Relaxed structures: Fm-3m Pt(111) on I4/mcm Hf2Ge(112)

8 cells of Pt(111) on 1 of Hf2Ge(112), with [10-1] along [11-1]; the film is strained by −3.5% and −4.0% in the plane and +5.1% along its normal. The learned potential PET-MAD placed the film on the substrate, for up to three pairs of terminations. DFT then relaxed up to 6 Å on each side of the interface, with the rest of the substrate held and the rest of the film rigid, and the same atoms of each slab alone.

The interface (Ge12Hf24Pt48), relaxed in r2SCAN+rVV10:
84
Lattice="5.3415 0 0 0 9.2995 0 0 0 40.32" pbc="T T F"
Ge 1.683 4.661 6.965
Ge 1.678 9.289 6.959
Hf 4.333 0.827 7.157
Hf 4.338 3.811 7.161
Hf 0.459 6.978 7.8
Hf 1.876 2.325 8.468
Ge 0.504 0.018 9.31
Ge 0.504 4.631 9.309
Hf 3.154 5.522 9.335
Hf 3.156 8.423 9.33
Hf 4.398 2.326 9.99
Hf 0.606 6.976 10.88
Ge 4.523 0.005 11.608
Hf 1.847 0.883 11.621
Hf 1.85 3.762 11.616
Ge 4.525 4.645 11.61
Hf 3.114 6.975 12.31
Hf 4.65 2.325 13.179
Ge 3.235 0 13.889
Ge 3.235 4.65 13.889
Hf 0.564 5.532 13.889
Hf 0.564 8.417 13.889
Hf 1.801 2.317 14.584
Hf 3.353 6.979 15.47
Hf 4.598 0.842 16.179
Hf 4.595 3.735 16.194
Ge 1.932 4.684 16.155
Ge 1.911 9.264 16.201
Hf 0.519 6.953 16.97
Hf 2.04 2.358 17.573
Ge 0.536 4.633 18.501
Hf 3.291 5.425 18.491
Hf 3.147 8.415 18.633
Ge 0.43 9.136 18.608
Hf 4.6 2.232 19.374
Pt 2.045 1.291 19.872
Hf 0.557 6.794 20.422
Pt 1.977 4.164 20.506
Pt 4.623 4.416 20.863
Pt 3.185 6.712 20.904
Pt 4.435 9.155 20.957
Pt 1.726 8.753 21.8
Pt 0.609 2.104 21.936
Pt 3.313 2.189 21.984
Pt 0.806 5.107 23.04
Pt 4.828 7.441 23.094
Pt 3.447 5.067 23.213
Pt 3.436 0.339 23.969
Pt 2.129 7.244 23.966
Pt 0.748 0.385 24.102
Pt 4.715 2.859 24.163
Pt 2.03 2.958 24.176
Pt 4.802 5.926 25.404
Pt 2.108 5.926 26.294
Pt 0.744 8.145 26.322
Pt 3.457 8.158 26.277
Pt 4.757 1.241 26.361
Pt 2.096 1.257 26.363
Pt 0.724 3.701 26.383
Pt 3.43 3.697 26.377
Pt 0.751 2.094 28.675
Pt 3.421 2.094 28.675
Pt 2.086 4.419 28.675
Pt 4.757 4.419 28.675
Pt 0.751 6.744 28.675
Pt 3.421 6.744 28.675
Pt 2.086 9.069 28.675
Pt 4.757 9.069 28.675
Pt 0.751 0.537 31.05
Pt 3.422 0.537 31.05
Pt 2.086 2.862 31.05
Pt 4.757 2.862 31.05
Pt 0.751 5.187 31.05
Pt 3.422 5.187 31.05
Pt 2.086 7.512 31.05
Pt 4.757 7.512 31.05
Pt 2.085 1.311 33.474
Pt 4.756 1.311 33.474
Pt 0.75 3.636 33.474
Pt 3.42 3.636 33.474
Pt 2.085 5.961 33.474
Pt 4.756 5.961 33.474
Pt 0.75 8.286 33.474
Pt 3.42 8.286 33.474

The strained slab of Fm-3m Pt(111) alone (Pt48), relaxed in r2SCAN+rVV10:
48
Lattice="5.3415 0 0 0 9.2995 0 0 0 25.6" pbc="T T F"
Pt 1.834 0.908 6.855
Pt 4.505 0.908 6.855
Pt 0.498 3.233 6.855
Pt 3.169 3.233 6.855
Pt 1.834 5.558 6.854
Pt 4.505 5.558 6.855
Pt 0.498 7.882 6.855
Pt 3.169 7.882 6.855
Pt 0.913 1.942 9.25
Pt 3.584 1.942 9.25
Pt 2.248 4.267 9.25
Pt 4.919 4.267 9.25
Pt 0.913 6.591 9.25
Pt 3.584 6.591 9.25
Pt 2.248 8.916 9.25
Pt 4.919 8.916 9.25
Pt 1.487 0.726 11.626
Pt 4.158 0.726 11.626
Pt 0.151 3.051 11.626
Pt 2.822 3.051 11.626
Pt 1.487 5.376 11.625
Pt 4.158 5.376 11.626
Pt 0.152 7.701 11.626
Pt 2.822 7.701 11.626
Pt 0.651 1.79 14.017
Pt 3.321 1.79 14.017
Pt 1.986 4.114 14.017
Pt 4.657 4.114 14.017
Pt 0.651 6.439 14.017
Pt 3.321 6.439 14.017
Pt 1.986 8.764 14.017
Pt 4.657 8.764 14.017
Pt 0.651 0.233 16.392
Pt 3.322 0.233 16.392
Pt 1.986 2.558 16.392
Pt 4.657 2.558 16.392
Pt 0.651 4.883 16.392
Pt 3.322 4.883 16.392
Pt 1.986 7.207 16.392
Pt 4.657 7.207 16.392
Pt 1.985 1.007 18.817
Pt 4.656 1.007 18.817
Pt 0.65 3.332 18.817
Pt 3.321 3.332 18.817
Pt 1.985 5.657 18.817
Pt 4.656 5.657 18.817
Pt 0.65 7.981 18.817
Pt 3.321 7.981 18.817

The interface (Ge12Hf24Pt48), relaxed in r2SCAN+rVV10:
84
Lattice="5.3415 0 0 0 9.2995 0 0 0 40.32" pbc="T T F"
Hf 3.029 6.974 7.012
Ge 1.741 0.001 7.342
Ge 1.739 4.645 7.349
Hf 4.384 0.745 7.582
Hf 4.385 3.894 7.583
Hf 0.289 6.976 8.325
Hf 1.881 2.324 8.885
Ge 0.514 0.02 9.796
Ge 0.513 4.629 9.796
Hf 3.159 5.528 9.783
Hf 3.16 8.42 9.781
Hf 4.403 2.325 10.431
Hf 0.593 6.976 11.403
Ge 4.529 0 12.069
Hf 1.858 0.882 12.069
Hf 1.858 3.767 12.069
Ge 4.529 4.65 12.069
Hf 3.114 6.975 12.779
Hf 4.65 2.325 13.647
Ge 3.235 0 14.357
Ge 3.235 4.65 14.357
Hf 0.564 5.532 14.357
Hf 0.564 8.417 14.357
Hf 1.827 2.322 15.074
Hf 3.348 6.972 15.935
Hf 4.611 0.851 16.647
Hf 4.61 3.788 16.644
Ge 1.947 4.645 16.661
Ge 1.948 9.294 16.663
Hf 0.53 6.971 17.314
Hf 2.031 2.317 18.265
Ge 0.624 0.013 19.03
Ge 0.624 4.618 19.021
Hf 3.324 5.469 18.982
Hf 3.319 8.469 19
Hf 4.583 2.316 19.438
Pt 0.643 6.959 19.99
Pt 4.623 4.638 21.285
Pt 1.926 4.671 21.282
Pt 3.318 6.954 21.258
Pt 1.919 9.208 21.308
Pt 4.622 9.27 21.301
Pt 0.65 2.291 21.604
Pt 3.224 2.304 21.569
Pt 1.923 7.673 23.616
Pt 4.619 7.677 23.63
Pt 0.599 5.393 23.667
Pt 3.271 5.377 23.673
Pt 0.6 0.693 23.834
Pt 3.267 0.684 23.796
Pt 1.933 3.078 23.932
Pt 4.605 3.066 23.893
Pt 1.939 6.193 26.072
Pt 4.61 6.191 26.072
Pt 0.6 8.484 26.105
Pt 3.273 8.489 26.122
Pt 1.94 1.518 26.203
Pt 4.608 1.519 26.196
Pt 0.601 3.882 26.209
Pt 3.275 3.881 26.198
Pt 1.942 0.021 28.522
Pt 4.613 0.021 28.522
Pt 0.607 2.346 28.522
Pt 3.277 2.346 28.522
Pt 1.942 4.671 28.522
Pt 4.613 4.671 28.522
Pt 0.607 6.996 28.522
Pt 3.277 6.996 28.522
Pt 0.607 0.789 30.897
Pt 3.278 0.789 30.897
Pt 1.942 3.114 30.897
Pt 4.613 3.114 30.897
Pt 0.607 5.439 30.897
Pt 3.278 5.439 30.897
Pt 1.942 7.764 30.897
Pt 4.613 7.764 30.897
Pt 1.941 1.563 33.322
Pt 4.612 1.563 33.322
Pt 0.606 3.888 33.322
Pt 3.276 3.888 33.322
Pt 1.941 6.213 33.322
Pt 4.612 6.213 33.322
Pt 0.606 8.538 33.322
Pt 3.276 8.538 33.322

The interface (Ge12Hf24Pt48), relaxed in r2SCAN+rVV10:
84
Lattice="5.3415 0 0 0 9.2995 0 0 0 40.32" pbc="T T F"
Hf 1.75 2.329 6.686
Hf 3.15 6.972 7.561
Ge 1.734 4.705 7.849
Ge 1.735 9.243 7.841
Hf 4.386 0.867 8.133
Hf 4.386 3.781 8.129
Hf 0.353 6.977 8.891
Hf 1.9 2.326 9.587
Hf 3.148 5.529 10.328
Hf 3.15 8.419 10.326
Ge 0.494 0.019 10.365
Ge 0.493 4.631 10.363
Hf 4.401 2.326 11.067
Hf 0.594 6.975 11.969
Ge 4.529 0 12.639
Hf 1.858 0.882 12.639
Hf 1.858 3.767 12.639
Ge 4.529 4.65 12.639
Hf 3.114 6.975 13.349
Hf 4.65 2.325 14.218
Ge 3.222 4.646 14.937
Hf 0.552 8.418 14.935
Ge 3.216 9.292 14.916
Hf 0.557 5.514 14.966
Hf 1.833 2.327 15.654
Hf 3.322 6.963 16.498
Hf 4.603 0.877 17.127
Ge 1.924 0.036 17.224
Hf 4.618 3.792 17.173
Ge 1.946 4.582 17.31
Hf 0.517 6.961 17.885
Hf 2.234 2.276 19.046
Ge 0.398 0.246 19.505
Hf 3.279 8.464 19.452
Hf 3.218 5.492 19.605
Ge 0.383 4.362 19.698
Pt 0.632 7.117 20.45
Pt 3.278 2.724 21.389
Pt 1.932 0.354 21.496
Pt 0.588 2.653 21.548
Pt 4.593 0.292 21.687
Pt 3.237 7.297 21.795
Pt 1.871 5.017 21.873
Pt 4.585 5.019 21.905
Pt 3.22 1.148 23.953
Pt 0.564 1.157 23.987
Pt 1.874 8.135 24.018
Pt 4.564 3.446 24.128
Pt 1.894 3.456 24.127
Pt 4.569 8.122 24.067
Pt 0.557 5.83 24.181
Pt 3.222 5.795 24.209
Pt 1.887 1.953 26.441
Pt 4.556 1.953 26.438
Pt 0.554 8.952 26.411
Pt 0.554 4.282 26.524
Pt 3.223 4.28 26.526
Pt 1.886 6.639 26.498
Pt 4.559 6.637 26.501
Pt 3.222 8.958 26.462
Pt 1.886 0.47 28.849
Pt 4.557 0.47 28.849
Pt 0.55 2.795 28.849
Pt 3.221 2.795 28.849
Pt 1.886 5.12 28.849
Pt 4.557 5.12 28.849
Pt 0.55 7.444 28.849
Pt 3.221 7.444 28.849
Pt 0.551 1.238 31.224
Pt 3.221 1.238 31.224
Pt 1.886 3.563 31.224
Pt 4.557 3.563 31.224
Pt 0.551 5.888 31.224
Pt 3.221 5.888 31.224
Pt 1.886 8.213 31.224
Pt 4.557 8.213 31.224
Pt 1.885 2.012 33.648
Pt 4.556 2.012 33.648
Pt 0.549 4.337 33.648
Pt 3.22 4.337 33.648
Pt 1.885 6.662 33.648
Pt 4.556 6.662 33.648
Pt 0.549 8.987 33.648
Pt 3.22 8.987 33.648
